Relaxed point defects in Sb2TeSnGa4 (I-4)

Each is one defect in a periodic cell, named by the atoms that it adds and removes. Nearby atoms may have rearranged, and its site needn't be the most stable one. Unless it was free, the lattice is the bulk crystal's, which may come from another functional.

One interstitial Sb atom (Ga24Sb13Sn6Te6, charge +1), loosely relaxed in r2SCAN+rVV10:
49
Lattice="3.0799 -9.2398 -6.1059 3.0799 9.2398 -6.1059 9.2398 -3.0799 6.1059" pbc="T T T"
Sb 6.17 -3.152 -9.177
Ga 8.046 -1.744 -8.043
Ga 4.54 1.724 -7.795
Ga 4.527 -4.581 -7.684
Te 6.15 -6.153 -6.151
Sb 9.367 -3.255 -6.234
Te 6.132 6.161 -6.117
Sb 15.304 -3.068 -6.023
Te 7.202 -0.934 -5.719
Sb 5.252 0.999 -5.37
Ga 7.684 -4.537 -4.566
Ga 10.821 -1.667 -4.596
Ga 7.998 1.496 -4.615
Ga 4.553 4.526 -4.581
Ga 4.613 -7.752 -4.544
Ga 13.861 -4.577 -4.405
Ga 4.359 -1.595 -4.306
Sn 6.284 -9.198 -3.208
Sn 6.115 2.973 -3.151
Sb 3.128 -6.12 -3.118
Sb 9.219 -6.099 -3.082
Sn 6.122 -3.059 -3.071
Sn 12.33 -3.056 -2.996
Sb 9.366 -0.058 -3.017
Sb 2.82 0.009 -2.92
Ga 7.803 4.476 -1.704
Ga 10.816 -10.81 -1.595
Ga 7.674 -7.675 -1.641
Ga 4.657 -4.615 -1.596
Ga 10.805 -4.593 -1.597
Ga 7.643 -1.507 -1.649
Ga 4.602 1.465 -1.614
Ga 10.773 1.635 -1.6
Ga 1.315 -1.551 -1.471
Sb 6.22 -6.111 -0.072
Sb 6.183 -0.002 -0.063
Sb 12.186 0.089 -0.084
Te 9.24 -9.226 -0.035
Sb 12.295 -6.098 -0.017
Te 9.222 -3.034 -0.037
Te 9.246 3.062 0.033
Ga 4.706 -1.513 1.505
Ga 10.813 -7.632 1.569
Ga 7.74 -4.654 1.561
Ga 10.724 -1.419 1.586
Ga 7.609 1.496 1.601
Sn 9.241 -6.168 3.022
Sb 6.193 -3.102 2.995
Sn 9.182 0.041 3.059

One interstitial Sb atom (Ga24Sb13Sn6Te6, charge +3), relaxed in r2SCAN+rVV10:
49
Lattice="3.0799 -9.2398 -6.1059 3.0799 9.2398 -6.1059 9.2398 -3.0799 6.1059" pbc="T T T"
Sb 6.2 -3.128 -9.138
Sn 9.233 -0.02 -9.146
Ga 7.757 -1.545 -7.663
Ga 4.651 1.537 -7.669
Ga 4.702 -4.777 -7.541
Sb 9.224 -3.11 -6.117
Te 6.211 0.015 -6.098
Te 12.294 -0.023 -6.066
Sb 3.117 3.058 -6.148
Te 6.284 -6.259 -6.019
Ga 14.08 -4.386 -4.619
Ga 4.64 -1.561 -4.552
Ga 4.632 4.527 -4.559
Ga 4.624 -7.743 -4.452
Ga 7.726 -4.529 -4.495
Ga 10.701 -1.633 -4.533
Ga 7.773 1.608 -4.512
Sb 3.082 -6.156 -3.061
Sb 12.291 -6.137 -3.094
Sn 6.105 -3.111 -3.066
Sb 3.075 -0.012 -3.113
Sb 9.245 -0.024 -3.062
Sn 6.19 3.075 -3.075
Sb 9.206 -6.135 -2.988
Sn 12.325 -3.027 -3.037
Sb 9.211 6.162 -3.043
Ga 7.606 -1.523 -1.663
Ga 4.673 1.508 -1.677
Ga 10.903 1.456 -1.667
Ga 10.747 -10.769 -1.584
Ga 4.643 -4.644 -1.577
Ga 1.528 -1.535 -1.632
Ga 7.621 4.65 -1.602
Ga 7.623 -7.729 -1.542
Ga 10.66 -4.423 -1.425
Sb 6.037 -0.104 -0.109
Sb 0.138 0.137 -0.122
Te 9.327 3.092 -0.094
Sb 6.167 -6.136 -0.015
Sb 12.288 -6.146 0.017
Te 3.065 -3.071 -0.006
Te 9.107 -2.939 0.113
Ga 7.53 1.339 1.457
Ga 10.749 -7.678 1.628
Ga 7.625 -4.673 1.632
Ga 4.592 -1.516 1.62
Ga 10.847 -1.436 1.582
Sn 9.237 -6.115 3.034
Sn 9.232 -0.024 3.069

One interstitial Sb atom (Ga24Sb13Sn6Te6, charge -1), loosely relaxed in r2SCAN+rVV10:
49
Lattice="3.0799 -9.2398 -6.1059 3.0799 9.2398 -6.1059 9.2398 -3.0799 6.1059" pbc="T T T"
Sn 9.294 -0.042 -9.099
Sb 6.361 -2.96 -9.036
Ga 4.65 -4.53 -7.793
Ga 4.827 1.337 -7.696
Ga 7.941 -1.551 -7.487
Sb 3.288 2.797 -6.221
Sb 3.208 -9.156 -6.112
Te 6.2 -6.117 -6.111
Sb 3.168 -3.102 -6.128
Te 6.095 6.061 -6.108
Te 6.292 -0.076 -5.982
Sb 9.208 3.034 -6.024
Sb 9.332 -3.015 -5.885
Ga 4.427 4.542 -4.592
Ga 4.739 -7.75 -4.494
Ga 7.672 -4.52 -4.451
Ga 14.087 -4.486 -4.507
Ga 4.558 -1.575 -4.459
Ga 10.866 -1.515 -4.33
Ga 7.714 1.63 -4.339
Sb 3.036 0.052 -3.065
Sn 6.014 3.17 -3.093
Sb 3.171 -6.214 -3.049
Sn 12.423 -3.139 -3.049
Sn 6.132 -3.03 -3
Sb 9.319 6.128 -2.969
Sb 9.112 -6.132 -2.938
Sb 9.311 0.061 -2.917
Ga 7.399 4.88 -1.67
Ga 10.979 -10.699 -1.633
Ga 4.707 -4.666 -1.554
Ga 10.882 -4.679 -1.602
Ga 1.509 -1.51 -1.591
Ga 11.207 1.398 -1.635
Ga 4.666 1.517 -1.576
Ga 7.623 -7.713 -1.475
Ga 7.647 -1.492 -1.537
Te 8.075 2.641 -0.516
Te 9.305 -9.242 0.039
Te 9.23 -3.134 -0.013
Sb 5.909 -0.211 0.033
Sb 10.521 2.39 0.686
Ga 10.769 -1.467 1.516
Ga 10.927 -7.67 1.573
Ga 7.692 -4.738 1.636
Ga 4.544 -1.695 1.681
Ga 7.238 1.366 1.669
Sn 9.248 0.184 2.863
Sn 9.381 -6.176 2.978

One interstitial Sb atom (Ga24Sb13Sn6Te6, charge -3), loosely relaxed in r2SCAN+rVV10:
49
Lattice="3.0799 -9.2398 -6.1059 3.0799 9.2398 -6.1059 9.2398 -3.0799 6.1059" pbc="T T T"
Sb 6.698 -2.829 -8.997
Sn 9.272 -0.005 -9.043
Ga 4.84 -4.371 -7.904
Ga 4.943 1.1 -7.942
Ga 7.826 -1.316 -7.287
Sb 3.224 -3.107 -6.163
Sb 3.198 -9.104 -6.111
Te 6.252 -6.082 -6.135
Te 6.045 6.056 -6.058
Sb 9.206 3.062 -6.016
Sb 9.275 -2.897 -5.858
Te 6.213 0.098 -5.824
Ga 4.101 4.285 -4.908
Ga 4.784 -7.7 -4.513
Ga 14.254 -4.621 -4.511
Ga 7.692 -4.497 -4.438
Ga 4.527 -1.561 -4.432
Ga 10.92 -1.508 -4.313
Ga 7.713 1.765 -4.231
Sn 12.445 -3.322 -3.22
Sn 5.871 3.303 -3.199
Sb 3.191 -6.19 -3.056
Sb 9.16 -6.123 -2.961
Sn 6.12 -3.028 -2.988
Sb 3.019 0.058 -3.027
Sb 9.286 0.057 -2.935
Sb 9.273 6.174 -2.927
Ga 11.044 -10.594 -1.71
Ga 11.21 1.305 -1.685
Ga 7.234 4.952 -1.674
Ga 10.905 -4.677 -1.591
Ga 4.734 1.557 -1.604
Ga 7.643 -7.659 -1.488
Ga 4.666 -4.609 -1.506
Ga 1.494 -1.508 -1.55
Ga 7.63 -1.476 -1.524
Sb 12.395 -0.693 -0.502
Te 8.2 2.818 -0.539
Te 9.321 -9.214 0.023
Te 9.186 -3.162 -0.007
Sb 5.945 -0.139 0.056
Sb 10.898 2.235 0.699
Ga 10.799 -1.505 1.442
Ga 10.944 -7.632 1.559
Ga 7.382 1.489 1.569
Ga 7.645 -4.711 1.681
Ga 4.522 -1.643 1.696
Sn 9.418 0.308 2.759
Sn 9.367 -6.17 2.993

One interstitial Sb atom (Ga24Sb13Sn6Te6, charge +2, atomic moments summing to 0.6 μB), loosely relaxed in r2SCAN+rVV10:
49
Lattice="3.0799 -9.2398 -6.1059 3.0799 9.2398 -6.1059 9.2398 -3.0799 6.1059" pbc="T T T"
Sb 6.168 -3.155 -9.142
Sn 9.23 -0.047 -9.134
Ga 7.742 -1.594 -7.682
Ga 4.611 1.531 -7.697
Ga 4.724 -4.734 -7.423
Sb 9.25 -3.139 -6.144
Te 6.19 -0.003 -6.129
Te 12.311 -0.048 -6.061
Te 6.337 -6.289 -5.975
Sb 3.074 -3.06 -6.034
Ga 13.971 -4.485 -4.604
Ga 7.739 1.601 -4.551
Ga 4.612 4.561 -4.586
Ga 4.624 -7.777 -4.456
Ga 7.778 -4.538 -4.476
Ga 10.704 -1.659 -4.53
Ga 4.649 -1.549 -4.513
Sb 3.088 -6.175 -3.064
Sn 6.149 -3.096 -3.066
Sb 3.079 0.026 -3.107
Sb 9.236 -0.014 -3.112
Sn 6.162 3.085 -3.127
Sb 12.179 -6.207 -3.039
Sn 12.28 -3.077 -3.008
Sb 9.219 -6.121 -2.894
Ga 1.516 -1.517 -1.652
Ga 7.612 -1.476 -1.659
Ga 4.68 1.54 -1.665
Ga 10.885 1.492 -1.736
Ga 7.634 4.635 -1.675
Ga 10.771 -10.804 -1.574
Ga 4.664 -4.644 -1.608
Ga 7.624 -7.76 -1.524
Ga 10.675 -4.419 -1.271
Te 9.3 3.08 -0.21
Sb 6.05 -0.064 -0.107
Sb 12.34 0.022 -0.082
Sb 0.095 0.064 -0.072
Sb 6.169 -6.137 -0.024
Te 3.081 -3.059 -0.045
Te 9.084 -2.83 0.14
Ga 7.596 1.369 1.427
Ga 10.782 -7.691 1.61
Ga 7.65 -4.65 1.594
Ga 4.601 -1.502 1.592
Ga 10.859 -1.358 1.606
Sn 9.265 -6.114 2.979
Sb 6.142 -3.068 3.028
Sn 9.26 0.002 3.157

One interstitial Sb atom (Ga24Sb13Sn6Te6, charge -2, atomic moments summing to 0.5 μB), relaxed in r2SCAN+rVV10:
49
Lattice="3.0799 -9.2398 -6.1059 3.0799 9.2398 -6.1059 9.2398 -3.0799 6.1059" pbc="T T T"
Sn 9.301 -0.011 -9.097
Sb 6.482 -2.834 -8.992
Ga 4.738 -4.444 -7.836
Ga 4.914 1.212 -7.816
Ga 7.941 -1.428 -7.394
Sb 3.296 2.608 -6.39
Sb 3.207 -9.129 -6.128
Te 6.236 -6.09 -6.138
Sb 3.191 -3.099 -6.145
Te 6.072 6.055 -6.09
Sb 9.215 3.048 -6.024
Sb 9.335 -2.97 -5.878
Te 6.294 -0.012 -5.901
Ga 4.198 4.532 -4.711
Ga 4.766 -7.72 -4.528
Ga 7.689 -4.501 -4.452
Ga 14.127 -4.531 -4.534
Ga 4.551 -1.568 -4.445
Ga 10.894 -1.486 -4.342
Ga 7.697 1.723 -4.288
Sn 5.924 3.279 -3.165
Sb 3.192 -6.203 -3.07
Sn 12.43 -3.192 -3.125
Sb 3.036 0.061 -3.058
Sb 9.144 -6.12 -2.958
Sn 6.133 -3.028 -2.994
Sb 9.315 6.166 -2.957
Sb 9.297 0.074 -2.944
Ga 11.049 -10.626 -1.697
Ga 11.237 1.321 -1.686
Ga 7.348 4.91 -1.684
Ga 10.897 -4.667 -1.602
Ga 1.517 -1.509 -1.579
Ga 4.711 1.552 -1.609
Ga 7.644 -7.679 -1.494
Ga 4.693 -4.645 -1.538
Ga 7.644 -1.471 -1.543
Te 8.151 2.705 -0.542
Te 9.326 -9.226 0.003
Te 9.216 -3.139 -0.023
Sb 5.92 -0.174 0.03
Sb 10.734 2.321 0.655
Ga 10.805 -1.486 1.454
Ga 10.931 -7.653 1.555
Ga 7.303 1.422 1.612
Ga 7.675 -4.719 1.653
Ga 4.536 -1.676 1.675
Sn 9.36 0.268 2.774
Sn 9.381 -6.169 2.979

One interstitial Sn atom (Ga24Sb12Sn7Te6, charge -2), relaxed in r2SCAN+rVV10:
49
Lattice="3.0799 -9.2398 -6.1059 3.0799 9.2398 -6.1059 9.2398 -3.0799 6.1059" pbc="T T T"
Sb 6.377 -2.887 -9.076
Sn 9.327 -0.033 -9.089
Ga 4.733 -4.499 -7.8
Ga 4.87 1.387 -7.7
Ga 7.971 -1.553 -7.489
Sb 3.282 2.826 -6.278
Te 6.241 -6.121 -6.115
Sb 3.196 -3.11 -6.143
Te 6.112 6.056 -6.111
Te 6.3 -0.075 -6.003
Sb 9.228 3.047 -6.014
Sb 9.368 -3.027 -5.906
Ga 4.374 4.572 -4.633
Ga 4.764 -7.785 -4.523
Ga 7.709 -4.519 -4.458
Ga 14.026 -4.471 -4.539
Ga 4.569 -1.579 -4.465
Ga 7.691 1.645 -4.36
Ga 10.86 -1.487 -4.346
Sn 5.985 3.218 -3.157
Sb 3.221 -6.204 -3.085
Sb 3.038 0.043 -3.066
Sn 12.445 -3.068 -3.045
Sn 6.164 -3.022 -3.013
Sb 9.142 -6.117 -2.919
Sb 9.295 0.078 -2.95
Ga 11.121 -10.544 -1.716
Ga 7.422 4.888 -1.729
Ga 4.739 -4.66 -1.561
Ga 10.935 -4.654 -1.613
Ga 1.509 -1.522 -1.58
Ga 11.135 1.431 -1.626
Ga 4.696 1.538 -1.614
Ga 7.648 -7.7 -1.458
Ga 7.653 -1.464 -1.543
Te 7.99 2.641 -0.539
Te 9.324 -9.24 0.022
Te 9.237 -3.134 -0.039
Sb 5.884 -0.212 0.014
Sb 0.121 0.086 -0.029
Sn 10.465 2.408 0.676
Ga 10.813 -1.492 1.467
Ga 10.935 -7.669 1.556
Ga 7.72 -4.718 1.649
Ga 4.571 -1.71 1.698
Ga 7.209 1.365 1.656
Sn 9.414 0.363 2.658
Sn 9.388 -6.196 2.984
Sb 6.313 -3.067 3.157

One interstitial Sn atom (Ga24Sb12Sn7Te6, charge -4), loosely relaxed in r2SCAN+rVV10:
49
Lattice="3.0799 -9.2398 -6.1059 3.0799 9.2398 -6.1059 9.2398 -3.0799 6.1059" pbc="T T T"
Sb 6.643 -2.809 -9.095
Sn 9.301 -0.022 -9.015
Ga 4.851 -4.327 -7.873
Ga 4.959 1.155 -7.85
Ga 7.84 -1.392 -7.342
Sb 3.217 -9.113 -6.116
Te 6.252 -6.081 -6.123
Sb 3.214 -3.137 -6.121
Te 12.368 0.002 -6.039
Sb 9.176 3.043 -5.975
Te 6.024 5.993 -5.999
Sb 9.288 -2.944 -5.89
Te 6.246 0.029 -5.835
Ga 3.924 4.245 -4.899
Ga 14.145 -4.601 -4.584
Ga 4.802 -7.738 -4.5
Ga 7.702 -4.505 -4.431
Ga 4.534 -1.58 -4.406
Ga 10.856 -1.526 -4.28
Ga 7.67 1.722 -4.215
Sn 5.822 3.302 -3.267
Sn 12.476 -3.242 -3.167
Sb 3.227 -6.205 -3.032
Sn 6.142 -3.037 -2.959
Sb 3.043 0.045 -2.974
Sb 9.144 -6.12 -2.9
Sb 9.246 0.041 -2.909
Sb 9.319 6.157 -2.875
Ga 11.108 -10.5 -1.706
Ga 7.257 4.885 -1.713
Ga 10.941 -4.667 -1.577
Ga 11.182 1.269 -1.646
Ga 4.783 1.583 -1.574
Ga 4.668 -4.603 -1.473
Ga 1.53 -1.545 -1.51
Ga 7.622 -1.478 -1.465
Ga 7.635 -7.666 -1.424
Sb 12.233 -0.821 -0.523
Te 8.054 2.693 -0.543
Te 9.173 -3.203 0.032
Sb 5.893 -0.18 0.095
Sn 10.691 2.278 0.647
Ga 10.772 -1.553 1.535
Ga 10.93 -7.667 1.604
Ga 7.303 1.433 1.644
Ga 7.643 -4.755 1.725
Ga 4.515 -1.717 1.741
Sn 9.493 0.414 2.687
Sn 9.367 -6.208 3.052

One interstitial Sn atom (Ga24Sb12Sn7Te6, charge +1, atomic moments summing to 0.5 μB), relaxed in r2SCAN+rVV10:
49
Lattice="3.0799 -9.2398 -6.1059 3.0799 9.2398 -6.1059 9.2398 -3.0799 6.1059" pbc="T T T"
Sb 6.201 -3.143 -9.117
Sn 9.238 -0.034 -9.14
Ga 7.766 -1.575 -7.666
Ga 4.606 1.562 -7.698
Ga 4.729 -4.748 -7.408
Sb 9.259 -3.125 -6.122
Te 6.173 -0.004 -6.127
Te 12.312 -0.022 -6.098
Te 6.366 -6.326 -6.007
Ga 14.021 -4.445 -4.564
Ga 4.609 4.555 -4.556
Ga 4.637 -7.766 -4.474
Ga 7.767 -4.557 -4.487
Ga 4.613 -1.582 -4.541
Ga 10.738 -1.631 -4.533
Ga 7.728 1.589 -4.531
Sb 3.098 -6.161 -3.075
Sn 6.144 -3.1 -3.103
Sb 3.073 0.011 -3.135
Sb 9.243 -0.018 -3.099
Sn 6.163 3.077 -3.104
Sb 9.214 6.17 -3.062
Sn 12.272 -6.171 -3.021
Sn 12.292 -3.055 -3.007
Sb 9.224 -6.122 -2.949
Ga 1.519 -1.516 -1.659
Ga 7.59 -1.488 -1.678
Ga 4.687 1.494 -1.68
Ga 10.866 1.503 -1.692
Ga 10.796 -10.789 -1.594
Ga 7.625 -7.71 -1.561
Ga 4.683 -4.638 -1.61
Ga 7.635 4.631 -1.643
Ga 10.666 -4.427 -1.304
Sb 6.059 -0.076 -0.102
Sb 12.327 0.019 -0.055
Sb 0.105 0.073 -0.084
Te 9.286 3.082 -0.128
Sb 6.155 -6.15 -0.015
Sb 12.273 -6.155 0.034
Te 3.075 -3.073 -0.046
Te 9.047 -2.858 0.1
Ga 7.556 1.362 1.5
Ga 10.768 -7.679 1.611
Ga 7.635 -4.655 1.602
Ga 4.597 -1.51 1.584
Ga 10.813 -1.399 1.592
Sn 9.244 -6.123 2.998
Sn 9.268 0.014 3.129

One interstitial Sn atom (Ga24Sb12Sn7Te6, charge -1, atomic moments summing to 0.5 μB), relaxed in r2SCAN+rVV10:
49
Lattice="3.0799 -9.2398 -6.1059 3.0799 9.2398 -6.1059 9.2398 -3.0799 6.1059" pbc="T T T"
Sb 6.377 -2.911 -9.035
Ga 4.71 -4.506 -7.754
Ga 4.877 1.396 -7.697
Ga 7.979 -1.513 -7.508
Sb 3.303 2.814 -6.235
Sb 3.168 -9.188 -6.098
Te 6.241 -6.138 -6.132
Sb 3.17 -3.087 -6.117
Sb 9.248 3.053 -6.057
Te 6.123 6.093 -6.12
Te 6.309 -0.056 -6.009
Sb 9.342 -3.01 -5.921
Ga 4.392 4.607 -4.638
Ga 4.73 -7.749 -4.522
Ga 7.716 -4.544 -4.475
Ga 13.994 -4.501 -4.452
Ga 4.597 -1.576 -4.471
Ga 10.882 -1.501 -4.399
Ga 7.72 1.662 -4.386
Sn 5.995 3.222 -3.189
Sb 3.193 -6.178 -3.08
Sb 3.066 0.022 -3.053
Sn 6.242 -9.248 -3.026
Sb 9.208 -6.114 -2.966
Sn 6.17 -3.05 -3.028
Sn 12.429 -3.043 -3.016
Sb 9.295 0.043 -2.993
Ga 7.372 4.952 -1.767
Ga 11.011 -10.685 -1.663
Ga 4.728 -4.652 -1.568
Ga 10.923 -4.627 -1.591
Ga 1.507 -1.512 -1.583
Ga 7.686 -1.517 -1.571
Ga 11.092 1.332 -1.583
Ga 4.726 1.535 -1.628
Ga 7.67 -7.679 -1.528
Te 8.023 2.686 -0.657
Te 9.332 -9.216 -0.005
Te 9.255 -3.126 0.004
Sb 5.999 -0.171 -0.007
Sn 10.402 2.376 0.724
Ga 10.843 -1.491 1.518
Ga 10.887 -7.638 1.594
Ga 4.585 -1.629 1.629
Ga 7.372 1.426 1.607
Ga 7.706 -4.736 1.651
Sn 9.363 0.206 2.849
Sn 9.317 -6.204 3.069
Sb 6.256 -3.058 3.087

One interstitial Sn atom (Ga24Sb12Sn7Te6, charge -3, atomic moments summing to 0.5 μB), relaxed in r2SCAN+rVV10:
49
Lattice="3.0799 -9.2398 -6.1059 3.0799 9.2398 -6.1059 9.2398 -3.0799 6.1059" pbc="T T T"
Sb 6.443 -2.804 -9.041
Sn 9.306 -0.026 -9.045
Ga 4.768 -4.443 -7.821
Ga 4.926 1.226 -7.774
Ga 7.928 -1.476 -7.389
Sb 3.267 2.624 -6.399
Sb 3.178 -9.166 -6.106
Te 6.231 -6.119 -6.119
Sb 3.197 -3.142 -6.116
Sb 9.219 3.03 -5.987
Te 6.051 6.003 -6.046
Sb 9.332 -3.013 -5.873
Te 6.272 -0.053 -5.881
Ga 4.123 4.501 -4.683
Ga 4.768 -7.787 -4.522
Ga 13.999 -4.534 -4.546
Ga 7.687 -4.526 -4.431
Ga 4.527 -1.603 -4.4
Ga 10.852 -1.486 -4.329
Ga 7.663 1.705 -4.28
Sn 5.881 3.271 -3.18
Sb 3.221 -6.234 -3.06
Sn 12.406 -3.141 -3.069
Sn 6.143 -3.043 -2.961
Sb 3.013 0.036 -3.014
Sb 9.147 -6.127 -2.919
Sb 9.256 0.058 -2.94
Sb 9.361 6.159 -2.899
Ga 11.152 -10.544 -1.719
Ga 7.347 4.88 -1.704
Ga 10.918 -4.681 -1.568
Ga 11.151 1.333 -1.648
Ga 4.716 1.54 -1.583
Ga 4.696 -4.664 -1.507
Ga 1.499 -1.552 -1.532
Ga 7.624 -1.461 -1.495
Ga 7.656 -7.693 -1.446
Te 8.012 2.639 -0.538
Te 9.326 -9.263 0.012
Te 9.21 -3.158 -0.021
Sb 5.842 -0.23 0.072
Sn 10.579 2.331 0.657
Ga 10.813 -1.528 1.454
Ga 10.921 -7.698 1.578
Ga 7.689 -4.73 1.689
Ga 7.239 1.363 1.652
Ga 4.51 -1.743 1.757
Sn 9.461 0.368 2.649
Sn 9.375 -6.215 3.009

Sb in place of one Sn atom (Ga64Sb33Sn15Te16, charge +1), relaxed in r2SCAN+rVV10:
128
Lattice="0 -12.3198 -12.2118 -12.3198 0 -12.2118 12.3198 0 -12.2118" pbc="T T T"
Sn 3.075 -12.317 -33.582
Ga -1.59 -10.765 -32.142
Te 0.001 -12.305 -30.52
Sb -3.082 -9.259 -30.535
Te 0.003 -6.173 -30.523
Ga 1.607 -10.747 -28.956
Ga -1.611 -7.725 -28.961
Ga -4.615 -10.719 -28.931
Sb -0.008 -9.24 -27.482
Sb -3.088 -6.153 -27.453
Ga -7.645 -10.802 -26.023
Ga -1.512 -10.837 -25.991
Ga 4.689 -10.793 -26.021
Ga -4.693 -7.687 -26.021
Ga 1.501 -7.643 -25.994
Ga -1.486 -4.623 -26.019
Sb 6.166 -12.318 -24.415
Te -9.232 -9.239 -24.424
Te -3.071 -9.229 -24.431
Te 3.068 -9.247 -24.434
Sb -0.022 -6.159 -24.412
Ga -10.797 -10.834 -22.832
Ga -4.639 -10.845 -22.825
Ga 1.523 -10.831 -22.81
Ga 7.689 -10.833 -22.824
Ga -7.679 -7.643 -22.822
Ga -1.525 -7.644 -22.806
Ga 4.64 -7.634 -22.823
Ga -4.642 -4.674 -22.823
Ga 1.53 -4.679 -22.825
Ga -1.515 -1.479 -22.823
Sb -6.159 -9.237 -21.37
Sb -0.004 -9.242 -21.364
Sb 6.161 -9.243 -21.373
Sn -9.239 -6.158 -21.365
Sn -3.087 -6.154 -21.36
Sn 3.075 -6.165 -21.361
Sn 9.237 -6.161 -21.371
Sb 0 -3.08 -21.372
Sb 6.153 -3.083 -21.373
Sn -3.084 -0.007 -21.364
Ga -7.754 -10.77 -19.92
Ga -1.599 -10.765 -19.912
Ga 4.566 -10.76 -19.917
Ga -10.735 -7.719 -19.935
Ga -4.564 -7.72 -19.914
Ga 1.591 -7.721 -19.913
Ga 7.754 -7.712 -19.919
Ga -7.759 -4.604 -19.912
Ga -1.59 -4.602 -19.916
Ga 4.562 -4.604 -19.918
Ga -4.57 -1.565 -19.919
Ga 1.604 -1.559 -19.918
Te -6.155 -12.316 -18.317
Sb -9.24 -9.221 -18.326
Sb -3.076 -9.236 -18.311
Sb 3.082 -9.241 -18.316
Te -6.157 -6.158 -18.315
Te 0.006 -6.155 -18.314
Te 6.16 -6.161 -18.317
Sb -3.076 -3.077 -18.317
Sb 3.082 -3.08 -18.314
Te -6.16 -0.005 -18.317
Ga -4.593 -10.722 -16.718
Ga 1.559 -10.718 -16.719
Ga -7.708 -7.761 -16.722
Ga -1.558 -7.75 -16.717
Ga 4.6 -7.756 -16.723
Ga -4.596 -4.556 -16.717
Ga 1.569 -4.563 -16.716
Ga 7.718 -4.559 -16.727
Ga -10.767 -4.548 -16.718
Ga -7.724 -1.594 -16.714
Ga -1.552 -1.604 -16.72
Ga 4.6 -1.59 -16.729
Sb 3.075 -12.318 -15.264
Sn -6.153 -9.238 -15.261
Sn -0.005 -9.24 -15.26
Sn 6.149 -9.241 -15.261
Sb -9.243 -6.162 -15.285
Sb -3.079 -6.154 -15.264
Sb 3.08 -6.166 -15.264
Sn -6.164 -3.08 -15.263
Sn 0.002 -3.086 -15.262
Sn 6.153 -3.08 -15.258
Sn 12.315 -3.073 -15.258
Sb -3.081 0.001 -15.285
Sb 9.238 -0.006 -15.265
Sb 3.083 -0.003 -15.24
Ga -1.487 -10.802 -13.814
Ga -4.673 -7.676 -13.812
Ga 1.484 -7.687 -13.811
Ga -7.649 -4.643 -13.808
Ga -1.483 -4.637 -13.811
Ga 4.672 -4.643 -13.814
Ga -10.835 -1.521 -13.809
Ga -4.674 -1.523 -13.808
Ga 1.48 -1.537 -13.809
Ga 7.64 -1.523 -13.813
Sb 0.001 -12.318 -12.21
Te -3.076 -9.236 -12.215
Sb -6.159 -6.159 -12.209
Sb 0.005 -6.156 -12.211
Sb 6.157 -6.156 -12.204
Te -9.237 -3.079 -12.213
Te -3.075 -3.079 -12.212
Te 3.085 -3.08 -12.21
Te 9.238 -3.075 -12.206
Sb -6.16 0 -12.21
Sb 0.02 0.001 -12.201
Ga -1.52 -7.635 -10.619
Ga -4.643 -4.673 -10.613
Ga 1.523 -4.678 -10.613
Ga -7.68 -1.48 -10.61
Ga -1.526 -1.48 -10.61
Ga 4.641 -1.478 -10.611
Sb -0.004 -9.24 -9.17
Sb 0.003 -3.082 -9.16
Sb 6.152 -3.083 -9.157
Sn 3.083 -0.002 -9.15
Sn -3.082 0 -9.149
Ga -1.605 -4.602 -7.71
Ga -4.572 -1.564 -7.711
Ga 1.594 -1.559 -7.706
Sb -3.08 -3.078 -6.106
Sb 3.08 -3.077 -6.102
Te 0.003 -0.002 -6.106
Ga -1.561 -1.597 -4.511
